Relaxed surfaces of Sc5Ga2Sb (Cmcm)

Miller indices refer to the conventional cell with roughly a = 14.1 Å, b = 8.2 Å, c = 5.9 Å. A slab's termination, or an adsorbate's site, needn't be the most stable one. Unless it was free, the lattice is the bulk crystal's, which may come from another functional.

A (001) slab (16 Ga, 8 Sb and 40 Sc atoms), relaxed in RPBE:
64
Lattice="8.2379 0 0 0.0441 14.2939 0 0 0 27.1194" pbc="T T F"
Sc 8.007 4.963 7.562
Sc 0.159 9.487 7.564
Sb 1.555 2.861 8.642
Sb 5.737 9.939 8.643
Ga 0.865 7.135 8.904
Ga 5.748 4.409 9.02
Ga 1.526 11.419 8.971
Sc 3.133 5.47 9.22
Sc 7.225 12.557 9.249
Sc 2.012 14.218 9.207
Sc 7.11 1.79 9.331
Sc 6.195 7.112 9.317
Sc 3.018 8.885 9.304
Ga 4.932 14.289 9.378
Sc 4.1 2.489 10.307
Sc 4.045 11.821 10.324
Sc 8.197 4.832 10.548
Sc 0.046 9.435 10.552
Ga 3.298 0.035 11.8
Sc 0.976 1.693 12.037
Ga 6.656 2.889 12.042
Ga 2.526 9.993 12.029
Sc 1.137 12.591 11.995
Sc 6.28 0.113 12.051
Sb 2.515 4.374 12.07
Sc 5.237 5.465 12.105
Ga 7.399 7.191 12.123
Sc 2.121 7.266 12.113
Sc 5.097 8.817 12.143
Sb 6.655 11.484 12.051
Sc 4.244 2.287 13.478
Sc 4.018 11.979 13.486
Sc 8.135 4.86 13.641
Sc 0.167 9.461 13.633
Sc 7.142 1.682 15.014
Sb 1.626 2.773 15.05
Sc 7.326 12.624 14.976
Sc 2.064 14.175 15.007
Ga 5.025 14.25 14.997
Ga 5.723 4.258 15.078
Sc 3.165 5.453 15.082
Sc 6.099 7.034 15.068
Sc 3.048 8.85 15.125
Sb 5.769 9.956 15.069
Ga 1.659 11.447 15.091
Ga 0.843 7.112 15.32
Sc 4.182 2.315 16.571
Sc 4.139 12.006 16.567
Sc 0.042 4.658 16.813
Sc 0.14 9.62 16.796
Ga 7.491 7.152 17.741
Sc 6.184 0.035 17.802
Sc 5.269 5.357 17.788
Sc 1.167 12.556 17.816
Sc 1.008 1.677 17.899
Sc 2.173 7.223 17.913
Sc 5.198 8.884 17.87
Ga 6.631 2.738 18.1
Ga 2.659 10.022 18.148
Ga 3.276 0.012 18.215
Sb 2.586 4.286 18.478
Sb 6.686 11.502 18.477
Sc 4.372 2.184 19.558
Sc 4.026 11.954 19.556

A (001) slab with O added as an adsorbate (16 Ga, 1 O, 8 Sb and 40 Sc atoms), relaxed in RPBE with the first 34 atoms held:
65
Lattice="8.2379 0 0 0.0441 14.2939 0 0 0 27.1194" pbc="T T F"
Sc 8.007 4.963 6.312
Sc 0.159 9.487 6.314
Sb 1.555 2.861 7.392
Sb 5.737 9.939 7.393
Ga 0.865 7.135 7.654
Ga 1.526 11.419 7.721
Ga 5.748 4.409 7.77
Sc 3.133 5.47 7.97
Sc 7.225 12.557 7.999
Sc 2.012 14.218 7.957
Sc 7.11 1.79 8.081
Sc 6.195 7.112 8.067
Sc 3.018 8.885 8.054
Ga 4.932 14.289 8.128
Sc 4.1 2.489 9.057
Sc 4.045 11.821 9.074
Sc 8.197 4.832 9.298
Sc 0.046 9.435 9.302
Ga 3.298 0.035 10.55
Sc 1.137 12.591 10.745
Sc 6.28 0.113 10.801
Sc 0.976 1.693 10.787
Ga 6.656 2.889 10.792
Sb 2.515 4.374 10.82
Ga 2.526 9.993 10.779
Sb 6.655 11.484 10.801
Sc 5.237 5.465 10.855
Ga 7.399 7.191 10.873
Sc 2.121 7.266 10.863
Sc 5.097 8.817 10.893
Sc 4.244 2.287 12.228
Sc 4.018 11.979 12.236
Sc 8.135 4.86 12.391
Sc 0.167 9.461 12.383
Sc 7.328 12.624 13.725
Sc 2.067 14.178 13.75
Ga 5.025 14.259 13.739
Sc 7.142 1.685 13.751
Sb 1.626 2.772 13.79
Ga 5.73 4.258 13.827
Sc 3.179 5.458 13.785
Sc 6.096 7.036 13.816
Sb 5.771 9.959 13.836
Sc 3.068 8.832 13.852
Ga 1.666 11.436 13.871
Ga 0.857 7.102 14.093
Sc 4.208 2.351 15.323
Sc 4.164 12.029 15.308
Sc 8.225 4.632 15.565
Sc 0.127 9.626 15.564
Ga 7.556 7.146 16.417
Sc 6.163 0.042 16.563
Sc 0.973 1.663 16.627
Sc 1.134 12.575 16.559
Sc 5.152 5.515 16.675
Sc 2.383 7.203 16.737
Sc 5.146 8.774 16.686
Ga 2.624 10.112 16.782
Ga 3.254 0.02 16.916
Ga 6.595 2.753 16.915
Sb 2.492 4.18 17.228
Sb 6.665 11.502 17.254
O 4.288 7.159 17.494
Sc 4.313 2.164 18.323
Sc 3.997 11.989 18.283

A (100) slab (8 Ga, 4 Sb and 20 Sc atoms), relaxed in RPBE with the first 16 atoms held:
32
Lattice="6.1097 0 0 0 8.26 0 0 0 27.3831" pbc="T T F"
Sc 4.582 1.042 6.384
Sc 1.527 7.218 6.384
Sc 0 4.13 6.983
Sc 3.055 4.13 6.983
Ga 1.527 1.659 7.077
Ga 4.582 6.6 7.077
Ga 4.582 2.465 8.773
Ga 1.527 5.795 8.773
Sc 0 0 9.002
Sc 3.055 0 9.002
Sc 1.527 3.233 9.783
Sc 4.582 5.027 9.783
Sb 1.527 0.909 11.555
Sc 4.582 2.2 11.555
Sc 1.527 6.06 11.555
Sb 4.582 7.351 11.555
Sc 1.527 3.228 13.323
Sc 4.582 5.032 13.323
Sc 0 0 14.048
Sc 3.055 0 14.048
Ga 4.582 2.469 14.361
Ga 1.527 5.791 14.361
Ga 1.527 1.647 15.926
Ga 4.582 6.613 15.926
Sc 0 4.13 16.235
Sc 3.055 4.13 16.235
Sc 4.582 0.98 16.809
Sc 1.527 7.28 16.809
Sc 1.527 2.302 18.595
Sc 4.582 5.958 18.595
Sb 4.582 3.022 18.812
Sb 1.527 5.238 18.812

A (100) slab with O added as an adsorbate (8 Ga, 1 O, 4 Sb and 20 Sc atoms), relaxed in RPBE with the first 16 atoms held:
33
Lattice="6.1097 0 0 0 8.26 0 0 0 27.3831" pbc="T T F"
Sb 4.582 3.028 6.064
Sb 1.527 5.232 6.064
Sc 1.527 2.298 6.28
Sc 4.582 5.961 6.28
Sc 4.582 0.972 8.052
Sc 1.527 7.287 8.052
Sc 0 4.13 8.642
Sc 3.055 4.13 8.642
Ga 1.527 1.651 8.952
Ga 4.582 6.609 8.952
Ga 4.582 2.443 10.501
Ga 1.527 5.817 10.501
Sc 0 0 10.82
Sc 3.055 0 10.82
Sc 1.527 3.233 11.555
Sc 4.582 5.027 11.555
Sb 1.527 0.898 13.327
Sc 4.582 2.201 13.271
Sc 1.527 6.046 13.326
Sb 4.582 7.349 13.338
Sc 1.527 3.196 15.125
Sc 4.582 5.066 15.164
Sc 3.06 0.029 15.887
Sc 6.105 0.029 15.887
Ga 4.582 2.463 15.998
Ga 1.527 5.78 16.144
Ga 1.527 1.659 17.748
Ga 4.582 6.652 17.801
Sc 3.109 4.082 18.046
Sc 6.056 4.082 18.046
Sc 1.527 7.225 18.492
Sc 4.582 1.194 18.56
O 4.582 3.124 19.087

A (100) slab with O added as an adsorbate (8 Ga, 1 O, 4 Sb and 20 Sc atoms), relaxed in RPBE with the first 16 atoms held:
33
Lattice="6.1097 0 0 0 8.26 0 0 0 27.3831" pbc="T T F"
Sc 4.582 1.042 6.384
Sc 1.527 7.218 6.384
Sc 0 4.13 6.983
Sc 3.055 4.13 6.983
Ga 1.527 1.659 7.077
Ga 4.582 6.6 7.077
Ga 4.582 2.465 8.773
Ga 1.527 5.795 8.773
Sc 0 0 9.002
Sc 3.055 0 9.002
Sc 1.527 3.233 9.783
Sc 4.582 5.027 9.783
Sb 1.527 0.909 11.555
Sc 4.582 2.2 11.555
Sc 1.527 6.06 11.555
Sb 4.582 7.351 11.555
Sc 1.547 3.24 13.314
Sc 4.622 5.028 13.324
Sc 3.044 8.168 14.011
Sc 6.098 0.089 14.072
Ga 4.48 2.449 14.388
Ga 1.428 5.813 14.394
Ga 1.643 1.686 15.791
Ga 4.637 6.592 15.822
Sc 3.048 4.218 16.235
Sc 6.104 4.034 16.262
Sc 1.613 7.303 16.947
Sc 4.446 0.969 16.952
O 3.045 0.002 18.371
Sc 1.905 1.842 18.549
Sc 4.193 6.431 18.551
Sb 1.487 5.004 18.745
Sb 4.588 3.265 18.762
